Relaxed structures from a DFT study of Al on Si's site at the C core of the basal 90° Shockley partial in SiC (P63mc)

They can include metastable forms and reference structures, such as a clean host or a free molecule. Learned potentials proposed many of the starting structures, and made any amorphous part.

The defect in the dipole's cell (AlC448Si447, charge +1), relaxed in r2SCAN:
896
Lattice="19.5527 -20.1928 -1.5565 17.7566 20.1928 1.5522 0 0 12.3107" pbc="T T T"
C 8.889 -5.503 -0.064
C 17.571 -17.964 -0.012
Si 19.369 -17.339 -0.008
C 19.451 -15.448 -0.01
Si 15.941 -14.79 -0.011
Si 21.245 -14.823 -0.011
C 15.969 -12.903 -0.011
C 21.282 -12.921 -0.013
Si 14.207 -12.27 -0.012
Si 19.514 -12.287 -0.012
Si 24.855 -12.314 -0.02
C 14.205 -10.4 -0.013
C 19.52 -10.395 -0.011
C 24.865 -10.399 -0.014
Si 12.43 -9.786 -0.014
Si 17.743 -9.764 -0.011
Si 23.085 -9.759 -0.012
Si 28.434 -9.766 -0.016
C 12.412 -7.915 -0.019
C 17.721 -7.872 -0.01
C 23.076 -7.846 -0.009
C 28.441 -7.832 -0.009
Si 8.883 -7.349 -0.035
Si 14.171 -7.279 -0.012
Si 19.49 -7.242 -0.009
Si 24.857 -7.205 -0.008
Si 30.234 -7.213 -0.017
C 14.131 -5.405 -0.009
C 19.438 -5.351 -0.007
C 24.83 -5.288 -0.003
C 30.258 -5.289 -0.02
Si 10.644 -4.883 -0.02
Si 5.407 -4.811 -0.021
Si 15.875 -4.747 -0.006
Si 21.201 -4.71 -0.008
Si 32.08 -4.696 -0.011
Si 26.618 -4.631 0.028
C 10.653 -3.055 -0.01
C 5.484 -2.929 -0.018
C 15.778 -2.858 0.002
C 21.092 -2.812 -0.01
C 32.158 -2.785 -0.016
Si 13.99 -2.252 0.005
Si 3.786 -2.238 0.011
Si 19.267 -2.2 -0.004
Si 24.653 -2.131 0.012
Si 30.374 -2.121 -0.028
C 13.795 -0.372 0.032
C 19.066 -0.314 -0.001
C 35.995 -0.304 -0.003
C 26.568 -2.687 0.083
C 4.043 -0.348 0.072
Si 5.925 0.244 0.12
Si 11.999 0.24 0.086
Si 27.194 0.55 0.34
Si 9.408 0.207 1.197
C 8.07 -3.027 1.361
Si 25.062 0.539 1.429
C 8.972 2.095 1.408
C 20.223 -17.98 1.534
Si 22.037 -17.361 1.537
C 22.116 -15.466 1.529
C 16.803 -15.431 1.527
Si 23.922 -14.853 1.521
Si 18.586 -14.805 1.527
C 13.325 -12.882 1.528
C 18.622 -12.911 1.527
C 23.952 -12.94 1.521
Si 16.858 -12.278 1.527
Si 22.18 -12.297 1.525
C 11.549 -10.409 1.526
C 16.86 -10.397 1.527
C 22.19 -10.395 1.527
C 27.54 -10.41 1.522
Si 9.773 -9.803 1.523
Si 15.085 -9.772 1.527
Si 20.409 -9.763 1.528
Si 25.761 -9.761 1.525
C 9.765 -7.942 1.511
C 15.063 -7.892 1.526
C 20.392 -7.862 1.53
C 25.762 -7.834 1.529
Si 11.529 -7.321 1.525
Si 16.824 -7.255 1.529
Si 22.167 -7.23 1.53
Si 27.548 -7.197 1.534
C 6.255 -5.456 1.516
C 11.509 -5.463 1.529
C 16.774 -5.371 1.532
C 22.121 -5.331 1.532
C 27.556 -5.27 1.545
Si 8.029 -4.874 1.456
Si 13.241 -4.784 1.53
Si 18.527 -4.727 1.532
Si 23.892 -4.683 1.533
Si 29.382 -4.666 1.532
C 2.882 -2.871 1.542
C 13.168 -2.897 1.543
C 18.418 -2.833 1.536
C 23.783 -2.783 1.534
C 29.449 -2.761 1.533
Si 6.371 -2.357 1.525
Si 11.394 -2.309 1.527
Si 16.612 -2.216 1.542
Si 21.941 -2.181 1.533
Si 33.111 -2.18 1.529
C 21.708 -0.295 1.53
C 33.342 -0.283 1.509
Si 19.897 0.331 1.54
Si 35.159 0.34 1.53
Si 29.93 0.407 1.514
C 19.734 2.221 1.543
Si 10.775 2.748 1.511
Si 5.176 2.795 1.545
Si 21.469 2.871 1.541
Si 31.861 2.903 1.543
C 5.246 4.697 1.536
C 10.691 4.66 1.529
C 16.075 4.714 1.544
C 21.401 4.751 1.545
C 31.92 4.782 1.543
Si 7.061 5.302 1.504
Si 12.47 5.312 1.536
Si 17.838 5.357 1.543
Si 23.146 5.409 1.55
Si 28.428 5.466 1.547
C 7.076 7.229 1.527
C 12.445 7.229 1.54
C 17.802 7.252 1.544
C 23.121 7.284 1.546
C 28.427 7.324 1.542
Si 10.654 7.854 1.538
Si 16.012 7.868 1.543
Si 21.341 7.891 1.544
Si 26.652 7.922 1.546
C 10.659 9.776 1.544
C 16.008 9.766 1.545
C 21.33 9.766 1.542
C 26.644 9.778 1.537
Si 14.229 10.401 1.544
Si 19.557 10.397 1.543
Si 24.867 10.387 1.539
C 14.251 12.311 1.547
C 19.571 12.287 1.544
C 24.866 12.251 1.535
Si 16.04 12.928 1.547
Si 21.346 12.9 1.542
C 16.093 14.825 1.549
C 21.387 14.78 1.543
Si 17.89 15.449 1.55
Si 27.655 -2.112 1.596
C 11.153 -0.432 1.599
C 1.334 -0.318 1.552
C 16.404 -0.332 1.561
Si 3.148 0.303 1.568
Si 14.576 0.289 1.585
C 3.341 2.194 1.553
C 14.41 2.18 1.561
C 30.084 2.291 1.554
C 24.921 2.381 1.551
Si 16.164 2.823 1.551
Si 26.666 3.002 1.595
C 26.668 4.848 1.57
C 17.997 17.347 1.556
Si 16.251 17.992 1.553
C 28.153 -0.244 1.703
C 6.74 -0.523 1.757
C 8.274 -0.526 2.469
Si 8.807 -2.354 2.904
Si 8.882 -7.337 3.045
C 8.877 -5.48 3.02
Si 10.617 -4.83 3.05
Si 24.684 -2.132 3.044
C 30.783 -0.252 3.019
C 24.415 -0.243 3.004
Si 7.949 2.717 2.965
C 7.955 4.641 3.025
C 17.567 -17.964 3.066
Si 19.364 -17.338 3.069
C 19.449 -15.447 3.067
Si 15.951 -14.778 3.067
Si 21.242 -14.821 3.066
C 15.976 -12.897 3.067
C 21.28 -12.92 3.064
Si 14.21 -12.272 3.068
Si 19.512 -12.287 3.066
Si 24.857 -12.316 3.058
C 14.207 -10.403 3.066
C 19.52 -10.395 3.067
C 24.867 -10.401 3.064
Si 12.432 -9.79 3.064
Si 17.742 -9.765 3.067
Si 23.085 -9.76 3.066
Si 28.434 -9.767 3.064
C 12.418 -7.926 3.059
C 17.72 -7.873 3.068
C 23.076 -7.846 3.068
C 28.442 -7.832 3.073
Si 14.173 -7.28 3.063
Si 19.489 -7.242 3.069
Si 24.858 -7.207 3.068
Si 30.234 -7.213 3.075
C 14.134 -5.406 3.065
C 19.437 -5.352 3.071
C 24.832 -5.291 3.069
C 30.26 -5.29 3.084
Si 5.409 -4.816 3.065
Si 15.874 -4.745 3.071
Si 21.2 -4.711 3.071
Si 32.085 -4.702 3.074
Si 26.621 -4.633 3.073
C 5.492 -2.94 3.072
C 10.573 -2.94 3.057
C 15.773 -2.853 3.079
C 21.088 -2.816 3.072
C 32.173 -2.799 3.079
C 26.574 -2.691 3.072
Si 3.783 -2.247 3.08
Si 13.979 -2.245 3.086
Si 19.266 -2.201 3.076
Si 30.402 -2.128 3.071
C 13.705 -0.366 3.141
C 3.966 -0.35 3.11
C 19.063 -0.316 3.076
C 35.991 -0.303 3.077
Si 5.766 0.242 3.145
Si 0.501 0.323 3.095
Si 17.253 0.314 3.088
Si 22.548 0.364 3.052
Si 32.557 0.372 3.058
C 6.064 2.131 3.067
C 11.666 2.119 3.099
C 17.086 2.205 3.087
C 22.362 2.248 3.081
C 32.703 2.258 3.078
C 27.528 2.374 3.142
Si 13.458 2.779 3.091
Si 18.831 2.846 3.081
Si 24.071 2.937 3.101
Si 34.486 2.877 3.078
Si 29.28 3.005 3.088
C 13.381 4.68 3.081
C 18.747 4.731 3.082
C 24.035 4.802 3.098
C 29.3 4.85 3.081
Si 9.764 5.273 3.061
Si 15.157 5.333 3.082
Si 20.501 5.378 3.083
Si 31.072 5.442 3.081
Si 25.783 5.452 3.104
C 9.759 7.208 3.076
C 15.124 7.239 3.082
C 20.466 7.264 3.083
C 25.772 7.313 3.089
Si 7.979 7.856 3.069
Si 13.332 7.857 3.081
Si 18.683 7.879 3.082
Si 23.994 7.909 3.085
Si 29.312 7.925 3.081
C 13.333 9.768 3.084
C 18.673 9.766 3.082
C 23.984 9.771 3.079
Si 11.554 10.415 3.082
Si 16.898 10.398 3.083
Si 22.211 10.393 3.081
C 11.568 12.344 3.085
C 16.918 12.298 3.085
C 22.216 12.271 3.08
Si 13.366 12.947 3.085
Si 18.699 12.918 3.084
Si 23.99 12.871 3.073
C 18.751 14.808 3.087
C 13.409 14.853 3.086
Si 20.538 15.428 3.085
Si 15.22 15.464 3.088
C 15.32 17.367 3.09
Si 18.907 17.979 3.095
Si 11.819 0.221 3.188
Si 27.855 0.573 3.418
Si 8.341 0.215 4.292
C 8.055 -3.007 4.495
Si 29.989 0.544 4.499
C 8.795 2.081 4.502
C 20.22 -17.978 4.606
Si 22.033 -17.358 4.608
C 22.115 -15.464 4.602
C 16.802 -15.433 4.606
Si 23.921 -14.851 4.596
Si 18.585 -14.807 4.607
C 13.323 -12.887 4.607
C 18.621 -12.912 4.606
C 23.951 -12.938 4.596
Si 16.858 -12.278 4.607
Si 22.179 -12.297 4.602
C 11.55 -10.409 4.603
C 16.859 -10.397 4.607
C 22.19 -10.395 4.604
C 27.539 -10.411 4.599
Si 9.773 -9.804 4.598
Si 15.085 -9.771 4.605
Si 20.41 -9.762 4.606
Si 25.761 -9.76 4.603
C 9.766 -7.944 4.583
C 15.063 -7.89 4.604
C 20.393 -7.86 4.607
C 25.76 -7.832 4.608
Si 11.528 -7.319 4.589
Si 16.824 -7.254 4.607
Si 22.17 -7.227 4.607
Si 27.544 -7.189 4.612
C 6.256 -5.462 4.597
C 11.508 -5.459 4.582
C 16.773 -5.37 4.61
C 22.127 -5.326 4.609
C 27.533 -5.247 4.623
Si 8.02 -4.865 4.556
Si 13.248 -4.795 4.604
Si 18.526 -4.727 4.61
Si 23.903 -4.676 4.607
Si 29.337 -4.618 4.609
C 2.885 -2.865 4.621
C 13.183 -2.918 4.614
C 18.416 -2.834 4.614
C 23.817 -2.767 4.601
C 29.333 -2.634 4.606
Si 11.413 -2.363 4.627
Si 6.375 -2.297 4.608
Si 16.611 -2.216 4.618
Si 21.954 -2.179 4.605
Si 33.123 -2.18 4.61
C 1.35 -0.317 4.642
C 16.414 -0.331 4.625
C 21.714 -0.295 4.587
C 33.347 -0.284 4.606
Si 14.596 0.289 4.642
Si 19.897 0.331 4.608
Si 35.157 0.341 4.616
Si 25.116 0.397 4.591
C 3.361 2.189 4.634
C 14.407 2.18 4.625
C 19.733 2.22 4.619
C 24.962 2.287 4.629
C 30.134 2.386 4.621
Si 10.689 2.682 4.602
Si 5.204 2.781 4.627
Si 16.166 2.825 4.623
Si 21.466 2.871 4.618
Si 31.894 2.943 4.619
C 10.656 4.619 4.611
C 5.254 4.687 4.615
C 16.077 4.714 4.621
C 21.399 4.752 4.621
C 26.665 4.835 4.645
C 31.938 4.808 4.619
Si 7.068 5.29 4.587
Si 12.453 5.291 4.617
Si 17.841 5.357 4.621
Si 23.141 5.421 4.626
Si 28.427 5.455 4.629
C 7.08 7.22 4.604
C 12.437 7.215 4.619
C 17.802 7.252 4.621
C 23.118 7.291 4.623
C 28.427 7.317 4.622
Si 10.652 7.849 4.615
Si 16.013 7.869 4.621
Si 21.34 7.893 4.622
Si 26.652 7.92 4.625
C 10.658 9.773 4.619
C 16.008 9.766 4.621
C 21.329 9.768 4.62
C 26.644 9.776 4.615
Si 14.229 10.401 4.621
Si 19.556 10.398 4.621
Si 24.868 10.388 4.617
C 14.251 12.312 4.623
C 19.571 12.287 4.622
C 24.867 12.255 4.612
Si 16.04 12.928 4.623
Si 21.346 12.899 4.62
C 16.092 14.826 4.626
C 21.386 14.779 4.621
Si 17.89 15.45 4.627
C 17.997 17.35 4.633
Si 16.249 17.992 4.631
Si 27.389 -2.083 4.663
C 6.59 -0.403 4.688
Si 3.178 0.299 4.667
Si 26.667 2.984 4.668
C 11.025 -0.537 4.837
C 26.898 -0.236 4.767
C 9.482 -0.557 5.512
Si 8.974 -2.384 5.97
C 17.571 -17.964 6.143
Si 19.369 -17.339 6.147
C 19.451 -15.448 6.145
Si 15.941 -14.79 6.144
Si 21.245 -14.823 6.144
C 15.969 -12.903 6.144
C 21.282 -12.921 6.142
Si 14.207 -12.27 6.144
Si 19.514 -12.287 6.144
Si 24.854 -12.314 6.135
C 14.205 -10.4 6.143
C 19.52 -10.395 6.144
C 24.865 -10.399 6.141
Si 12.43 -9.786 6.141
Si 17.743 -9.764 6.144
Si 23.085 -9.759 6.143
Si 28.434 -9.766 6.14
C 12.412 -7.916 6.137
C 17.721 -7.872 6.145
C 23.076 -7.846 6.146
C 28.441 -7.832 6.146
Si 8.883 -7.35 6.12
Si 14.171 -7.279 6.143
Si 19.49 -7.242 6.146
Si 24.857 -7.205 6.147
Si 30.234 -7.213 6.139
C 8.889 -5.504 6.092
C 14.131 -5.405 6.147
C 19.438 -5.351 6.148
C 30.258 -5.289 6.135
Si 10.644 -4.886 6.136
Si 5.408 -4.811 6.134
Si 15.874 -4.746 6.15
Si 21.201 -4.71 6.147
Si 32.08 -4.696 6.144
C 10.652 -3.059 6.146
C 5.486 -2.926 6.136
C 21.092 -2.812 6.145
C 32.158 -2.785 6.14
Si 30.374 -2.122 6.128
C 24.271 -0.261 6.108
C 30.64 -0.223 6.083
Si 22.498 0.36 6.136
Si 32.505 0.376 6.128
C 11.691 2.121 6.133
Si 7.958 2.72 6.094
C 7.958 4.644 6.126
Si 9.764 5.277 6.15
Si 7.979 7.856 6.147
C 24.83 -5.288 6.152
Si 26.618 -4.631 6.183
C 15.776 -2.856 6.157
C 26.569 -2.687 6.238
Si 13.987 -2.251 6.16
Si 3.787 -2.237 6.166
Si 19.267 -2.2 6.151
Si 24.654 -2.131 6.167
C 13.789 -0.366 6.185
C 4.047 -0.346 6.226
C 19.067 -0.314 6.154
C 35.995 -0.304 6.152
Si 11.988 0.231 6.228
Si 0.494 0.325 6.168
Si 17.245 0.313 6.167
C 6.094 2.14 6.183
C 17.082 2.204 6.162
C 22.355 2.248 6.154
C 32.694 2.257 6.156
C 27.517 2.357 6.219
Si 13.468 2.791 6.156
Si 18.83 2.844 6.159
Si 24.068 2.94 6.151
Si 34.483 2.873 6.158
Si 29.272 2.96 6.176
C 13.385 4.687 6.157
C 18.747 4.73 6.16
C 24.033 4.802 6.159
C 29.294 4.823 6.167
Si 15.16 5.336 6.158
Si 20.501 5.376 6.161
Si 31.066 5.433 6.16
Si 25.783 5.45 6.177
C 9.759 7.21 6.152
C 15.126 7.24 6.159
C 20.466 7.263 6.16
C 25.772 7.311 6.166
Si 13.333 7.856 6.158
Si 18.683 7.879 6.16
Si 23.994 7.908 6.162
Si 29.312 7.926 6.159
C 13.335 9.766 6.158
C 18.673 9.766 6.16
C 23.984 9.771 6.157
Si 11.556 10.411 6.158
Si 16.898 10.398 6.161
Si 22.211 10.393 6.158
C 11.574 12.333 6.162
C 16.918 12.299 6.162
C 22.217 12.27 6.158
Si 13.369 12.944 6.164
Si 18.699 12.918 6.162
Si 23.991 12.868 6.152
C 13.414 14.849 6.167
C 18.751 14.81 6.164
Si 20.538 15.431 6.163
Si 15.223 15.463 6.166
C 15.327 17.365 6.17
Si 18.909 17.979 6.175
Si 5.932 0.245 6.278
Si 27.194 0.55 6.496
Si 9.404 0.206 7.363
C 8.069 -3.029 7.517
Si 8.029 -4.874 7.612
Si 25.062 0.539 7.584
C 8.968 2.093 7.571
C 20.223 -17.98 7.688
Si 22.037 -17.362 7.691
C 22.116 -15.466 7.684
C 16.803 -15.431 7.683
Si 23.922 -14.854 7.677
Si 18.586 -14.805 7.683
C 13.325 -12.882 7.683
C 18.622 -12.912 7.682
C 23.952 -12.94 7.677
Si 16.858 -12.278 7.682
Si 22.18 -12.297 7.681
C 11.549 -10.409 7.681
C 16.86 -10.397 7.682
C 22.19 -10.395 7.682
C 27.537 -10.405 7.678
Si 9.773 -9.803 7.678
Si 15.085 -9.773 7.682
Si 20.409 -9.763 7.683
Si 25.76 -9.759 7.68
C 9.765 -7.942 7.666
C 15.064 -7.892 7.681
C 20.392 -7.862 7.685
C 25.761 -7.832 7.685
Si 11.529 -7.321 7.681
Si 16.824 -7.255 7.684
Si 22.167 -7.229 7.685
Si 27.548 -7.197 7.689
C 6.255 -5.456 7.67
C 11.509 -5.463 7.685
C 16.774 -5.371 7.687
C 22.121 -5.331 7.687
C 27.556 -5.27 7.7
Si 13.241 -4.783 7.685
Si 18.527 -4.726 7.688
Si 23.892 -4.683 7.688
Si 29.382 -4.666 7.688
C 2.882 -2.871 7.696
C 13.168 -2.897 7.698
C 18.418 -2.833 7.691
C 23.783 -2.783 7.689
C 29.45 -2.761 7.688
Si 6.37 -2.357 7.681
Si 11.393 -2.309 7.682
Si 16.611 -2.216 7.698
Si 21.941 -2.181 7.688
Si 33.111 -2.18 7.684
C 11.153 -0.431 7.746
C 1.333 -0.318 7.706
C 16.404 -0.332 7.714
C 21.708 -0.295 7.685
C 33.342 -0.283 7.664
Si 3.147 0.303 7.721
Si 14.575 0.289 7.74
Si 19.897 0.331 7.695
Si 35.159 0.34 7.685
Si 29.93 0.407 7.669
C 3.338 2.194 7.702
C 14.406 2.18 7.7
C 19.734 2.221 7.698
C 30.084 2.291 7.71
C 24.921 2.381 7.707
Si 10.772 2.747 7.681
Si 5.171 2.796 7.695
Si 16.162 2.823 7.699
Si 21.469 2.871 7.697
Si 31.861 2.903 7.698
C 5.245 4.697 7.689
C 10.69 4.659 7.689
C 16.074 4.714 7.699
C 21.401 4.751 7.7
C 26.668 4.847 7.725
C 31.92 4.782 7.698
Si 7.06 5.303 7.667
Si 12.469 5.311 7.7
Si 17.838 5.357 7.699
Si 23.146 5.409 7.705
Si 28.428 5.466 7.702
C 7.075 7.229 7.681
C 12.444 7.229 7.697
C 17.802 7.252 7.698
C 23.121 7.284 7.701
C 28.427 7.324 7.697
Si 10.653 7.853 7.693
Si 16.012 7.868 7.699
Si 21.341 7.891 7.699
Si 26.652 7.922 7.702
C 10.659 9.776 7.695
C 16.008 9.766 7.699
C 21.33 9.766 7.698
C 26.644 9.778 7.693
Si 14.229 10.401 7.699
Si 19.557 10.397 7.699
Si 24.867 10.387 7.695
C 14.251 12.311 7.701
C 19.571 12.288 7.7
C 24.866 12.251 7.69
Si 16.04 12.928 7.702
Si 21.347 12.9 7.697
C 16.093 14.825 7.705
C 21.387 14.781 7.698
Si 17.89 15.449 7.705
C 17.997 17.347 7.711
Si 16.251 17.992 7.708
Si 27.655 -2.112 7.751
Si 26.666 3.002 7.75
C 6.738 -0.524 7.912
C 28.153 -0.244 7.858
C 8.27 -0.529 8.629
Si 8.805 -2.352 9.061
Si 7.923 2.709 9.134
C 17.568 -17.964 9.222
Si 19.366 -17.339 9.225
C 19.449 -15.448 9.222
Si 15.951 -14.778 9.223
Si 21.243 -14.822 9.221
C 15.976 -12.897 9.222
C 21.281 -12.921 9.22
Si 14.21 -12.272 9.223
Si 19.512 -12.287 9.222
Si 24.858 -12.316 9.213
C 14.207 -10.403 9.222
C 19.52 -10.396 9.222
C 24.866 -10.4 9.219
Si 12.432 -9.79 9.219
Si 17.742 -9.765 9.222
Si 23.085 -9.76 9.221
Si 28.433 -9.765 9.219
C 12.418 -7.925 9.215
C 17.72 -7.874 9.223
C 23.076 -7.846 9.223
C 28.441 -7.831 9.228
Si 8.882 -7.336 9.2
Si 14.173 -7.28 9.219
Si 19.489 -7.242 9.224
Si 24.858 -7.206 9.224
Si 30.234 -7.213 9.23
C 8.877 -5.479 9.175
C 14.134 -5.406 9.22
C 19.437 -5.352 9.226
C 24.832 -5.29 9.224
C 30.26 -5.29 9.239
Si 5.408 -4.817 9.219
Si 10.617 -4.826 9.206
Si 15.874 -4.745 9.226
Si 21.2 -4.711 9.226
Si 32.085 -4.703 9.23
Si 26.62 -4.632 9.228
C 5.49 -2.943 9.227
C 10.573 -2.936 9.213
C 15.775 -2.854 9.234
C 21.088 -2.816 9.227
C 32.173 -2.799 9.235
C 26.574 -2.691 9.228
Si 3.781 -2.248 9.235
Si 13.981 -2.245 9.241
Si 19.266 -2.201 9.231
Si 24.684 -2.132 9.2
Si 30.402 -2.128 9.226
C 19.062 -0.316 9.231
C 30.783 -0.251 9.175
C 35.991 -0.303 9.232
C 24.414 -0.243 9.16
Si 0.501 0.322 9.249
Si 17.251 0.314 9.243
Si 22.548 0.364 9.207
Si 32.557 0.372 9.214
C 6.038 2.13 9.211
C 11.716 2.096 9.176
C 17.08 2.205 9.239
C 22.361 2.248 9.236
C 32.703 2.258 9.233
Si 13.45 2.775 9.239
Si 18.827 2.846 9.236
Si 34.486 2.876 9.233
Si 29.28 3.005 9.243
C 7.953 4.641 9.182
C 13.381 4.683 9.238
C 18.746 4.731 9.237
C 29.3 4.85 9.237
Si 9.768 5.285 9.233
Si 15.153 5.333 9.239
Si 20.5 5.377 9.238
Si 31.072 5.442 9.237
C 9.753 7.223 9.223
C 15.126 7.24 9.237
C 20.466 7.263 9.238
C 25.772 7.313 9.244
Si 7.979 7.862 9.223
Si 13.334 7.861 9.239
Si 18.683 7.879 9.237
Si 23.994 7.908 9.24
Si 29.312 7.925 9.237
C 13.334 9.772 9.237
C 18.673 9.766 9.237
C 23.984 9.771 9.235
Si 11.553 10.415 9.237
Si 16.898 10.398 9.238
Si 22.211 10.393 9.236
C 11.568 12.345 9.24
C 16.918 12.298 9.24
C 22.216 12.271 9.235
Si 13.366 12.947 9.24
Si 18.699 12.918 9.239
Si 23.99 12.871 9.229
C 18.75 14.808 9.242
C 13.409 14.853 9.241
Si 20.537 15.428 9.24
Si 15.22 15.464 9.243
C 15.32 17.367 9.245
Si 18.907 17.978 9.25
C 3.96 -0.352 9.264
C 13.711 -0.371 9.294
Si 5.758 0.241 9.3
Si 11.83 0.238 9.33
C 27.528 2.374 9.298
Si 24.07 2.937 9.257
C 24.035 4.802 9.254
Si 25.783 5.452 9.259
Si 27.855 0.573 9.574
Si 8.318 0.219 10.455
C 9.766 -7.944 10.739
Si 11.528 -7.318 10.744
C 11.508 -5.458 10.737
Si 8.02 -4.864 10.711
C 8.053 -3.006 10.651
C 21.713 -0.295 10.743
Si 25.116 0.397 10.746
Si 29.989 0.544 10.654
C 8.695 2.047 10.655
Si 7.069 5.289 10.743
C 20.221 -17.978 10.763
Si 22.034 -17.359 10.767
C 22.115 -15.464 10.759
C 16.802 -15.433 10.761
Si 23.921 -14.852 10.751
Si 18.585 -14.807 10.762
C 13.323 -12.887 10.762
C 18.622 -12.912 10.761
C 23.952 -12.939 10.752
Si 16.858 -12.278 10.762
Si 22.18 -12.297 10.758
C 11.55 -10.409 10.758
C 16.859 -10.397 10.762
C 22.19 -10.395 10.76
C 27.536 -10.406 10.755
Si 9.773 -9.803 10.753
Si 15.085 -9.771 10.76
Si 20.41 -9.762 10.761
Si 25.76 -9.758 10.758
C 15.063 -7.89 10.759
C 20.393 -7.86 10.763
C 25.759 -7.831 10.763
Si 16.824 -7.254 10.762
Si 22.17 -7.227 10.763
Si 27.543 -7.188 10.767
C 6.255 -5.462 10.752
C 16.774 -5.371 10.765
C 22.127 -5.326 10.764
C 27.533 -5.247 10.778
Si 13.247 -4.793 10.759
Si 18.526 -4.727 10.766
Si 23.903 -4.676 10.763
Si 29.337 -4.618 10.765
C 2.885 -2.866 10.777
C 13.183 -2.916 10.769
C 18.417 -2.834 10.769
C 23.816 -2.767 10.756
C 29.334 -2.634 10.761
Si 11.415 -2.352 10.782
Si 6.37 -2.3 10.764
Si 16.612 -2.216 10.773
Si 21.953 -2.179 10.76
Si 33.123 -2.18 10.765
Si 27.389 -2.083 10.819
C 6.575 -0.414 10.842
C 1.348 -0.318 10.797
C 16.415 -0.332 10.781
C 33.347 -0.284 10.761
Si 3.174 0.298 10.823
Si 14.595 0.289 10.798
Si 19.896 0.331 10.763
Si 35.157 0.341 10.772
C 3.355 2.187 10.79
C 14.406 2.179 10.781
C 19.729 2.22 10.774
C 24.962 2.287 10.785
C 30.134 2.386 10.777
Al 10.669 2.667 10.764
Si 5.197 2.779 10.782
Si 16.16 2.824 10.778
Si 21.464 2.871 10.773
Si 31.894 2.943 10.775
Si 26.667 2.984 10.824
C 5.253 4.686 10.77
C 10.657 4.705 10.767
C 16.077 4.714 10.776
C 21.398 4.752 10.777
C 26.665 4.835 10.8
C 31.938 4.808 10.775
Si 12.439 5.3 10.772
Si 17.839 5.357 10.776
Si 23.141 5.421 10.781
Si 28.427 5.455 10.785
C 7.08 7.223 10.76
C 12.445 7.23 10.774
C 17.803 7.252 10.776
C 23.118 7.291 10.779
C 28.427 7.317 10.777
Si 10.653 7.848 10.77
Si 16.013 7.869 10.776
Si 21.339 7.893 10.777
Si 26.652 7.921 10.78
C 10.658 9.776 10.774
C 16.008 9.767 10.777
C 21.328 9.768 10.775
C 26.644 9.776 10.77
Si 14.229 10.403 10.776
Si 19.556 10.397 10.776
Si 24.868 10.389 10.772
C 14.25 12.314 10.778
C 19.57 12.287 10.778
C 24.867 12.256 10.767
Si 16.04 12.929 10.779
Si 21.345 12.899 10.775
C 16.092 14.826 10.781
C 21.386 14.779 10.777
Si 17.89 15.45 10.782
C 17.997 17.35 10.788
Si 16.249 17.992 10.786
C 26.897 -0.236 10.923
C 11.03 -0.526 10.996
C 9.481 -0.553 11.666
Si 8.975 -2.38 12.124
C 30.64 -0.223 12.239
Si 7.945 2.711 12.233
C 24.271 -0.261 12.263
Si 0.494 0.324 12.324
Si 17.244 0.313 12.323
Si 22.498 0.36 12.291
Si 32.505 0.376 12.284
C 6.078 2.139 12.345
C 17.078 2.204 12.32
C 22.354 2.248 12.309
C 32.694 2.257 12.311
Si 13.468 2.786 12.322
Si 18.827 2.844 12.315
Si 24.068 2.94 12.306
Si 34.483 2.873 12.314
Si 29.272 2.96 12.331
C 7.958 4.643 12.28
C 13.386 4.689 12.311
C 18.746 4.73 12.315
C 24.033 4.802 12.314
C 29.294 4.823 12.322
Si 9.768 5.29 12.289
Si 15.156 5.336 12.312
Si 20.5 5.376 12.316
Si 31.066 5.433 12.315
Si 25.783 5.45 12.332
C 9.754 7.226 12.316
C 15.127 7.241 12.314
C 20.466 7.263 12.316
C 25.772 7.311 12.321
Si 7.979 7.862 12.303
Si 13.335 7.86 12.31
Si 18.682 7.879 12.315
Si 23.994 7.908 12.317
Si 29.312 7.926 12.314
C 13.336 9.77 12.315
C 18.673 9.766 12.315
C 23.984 9.771 12.312
Si 11.555 10.411 12.314
Si 16.897 10.398 12.316
Si 22.211 10.393 12.314
C 11.574 12.333 12.318
C 16.917 12.299 12.318
C 22.216 12.27 12.313
Si 13.368 12.944 12.319
Si 18.699 12.918 12.317
Si 23.991 12.869 12.308
C 13.414 14.849 12.322
C 18.75 14.809 12.319
Si 20.538 15.43 12.318
Si 15.223 15.463 12.321
C 15.327 17.365 12.325
Si 18.909 17.979 12.33
C 11.75 2.095 12.37
C 27.517 2.357 12.374
